Relaxed crystal structures

ZrH3 (Pm-3n), relaxed in PBE:
{"group": "Pm-3n", "cell": {"a": 3.856}, "sites": [["Zr", "2a", 0, 0, 0], ["H", "6c", 0.25, 0, 0.5]]}

ScH3 (Fm-3m), relaxed in PBE:
{"group": "Fm-3m", "cell": {"a": 4.759}, "sites": [["Sc", "4a", 0, 0, 0], ["H", "8c", 0.25, 0.25, 0.25], ["H", "4b", 0.5, 0.5, 0.5]]}

TiFeH6 (F-43m), relaxed in PBE:
{"group": "F-43m", "cell": {"a": 5.921}, "sites": [["Fe", "4a", 0, 0, 0], ["Ti", "4c", 0.25, 0.25, 0.25], ["H", "24f", 0.2635, 0, 0]]}

TiMnH7 (R3m), relaxed in PBE:
{"group": "R3m", "cell": {"a": 4.294, "c": 10.385}, "sites": [["Ti", "3a", 0, 0, 0], ["Mn", "3a", 0, 0, 0.2557], ["H", "3a", 0, 0, 0.4023], ["H", "9b", 0.1646, 0.8354, 0.8264], ["H", "9b", 0.1956, 0.8044, 0.3135]]}

VMnH6 (F-43m), relaxed in PBE:
{"group": "F-43m", "cell": {"a": 5.773}, "sites": [["Mn", "4a", 0, 0, 0], ["V", "4c", 0.25, 0.25, 0.25], ["H", "24f", 0.2768, 0, 0]]}

ScFeH7 (R3m), relaxed in PBE:
{"group": "R3m", "cell": {"a": 4.5, "c": 10.867}, "sites": [["Sc", "3a", 0, 0, 0], ["Fe", "3a", 0, 0, 0.2574], ["H", "3a", 0, 0, 0.394], ["H", "9b", 0.175, 0.825, 0.8366], ["H", "9b", 0.183, 0.817, 0.3097]]}

TiFeH6 (R-3), relaxed in PBE:
{"group": "R-3", "cell": {"a": 5.547, "c": 5.24}, "sites": [["Ti", "3a", 0, 0, 0], ["Fe", "3b", 0, 0, 0.5], ["H", "18f", 0.2494, 0.1631, 0.3043]]}

HfFeH8 (I-4m2), relaxed in PBE:
{"group": "I-4m2", "cell": {"a": 4.466, "c": 6.391}, "sites": [["Fe", "2a", 0, 0, 0], ["Hf", "2c", 0, 0.5, 0.25], ["H", "4e", 0, 0, 0.2481], ["H", "8g", 0.2509, 0.2509, 0], ["H", "4f", 0, 0.5, 0.6924]]}

TiFeH6 (P63mc), relaxed in PBE:
{"group": "P6_3mc", "cell": {"a": 4.175, "c": 6.914}, "sites": [["Fe", "2b", "1/3", "2/3", 0], ["Ti", "2b", "1/3", "2/3", 0.3729], ["H", "6c", 0.5087, 0.4913, 0.1309], ["H", "6c", 0.153, 0.847, 0.8745]]}

TiCoH6 (F-43m), relaxed in PBE:
{"group": "F-43m", "cell": {"a": 5.947}, "sites": [["Co", "4a", 0, 0, 0], ["Ti", "4c", 0.25, 0.25, 0.25], ["H", "24f", 0.2612, 0, 0]]}

HfMnH7 (R3m), relaxed in PBE:
{"group": "R3m", "cell": {"a": 4.462, "c": 10.834}, "sites": [["Hf", "3a", 0, 0, 0], ["Mn", "3a", 0, 0, 0.2555], ["H", "3a", 0, 0, 0.3967], ["H", "9b", 0.1696, 0.8304, 0.8303], ["H", "9b", 0.1903, 0.8097, 0.308]]}
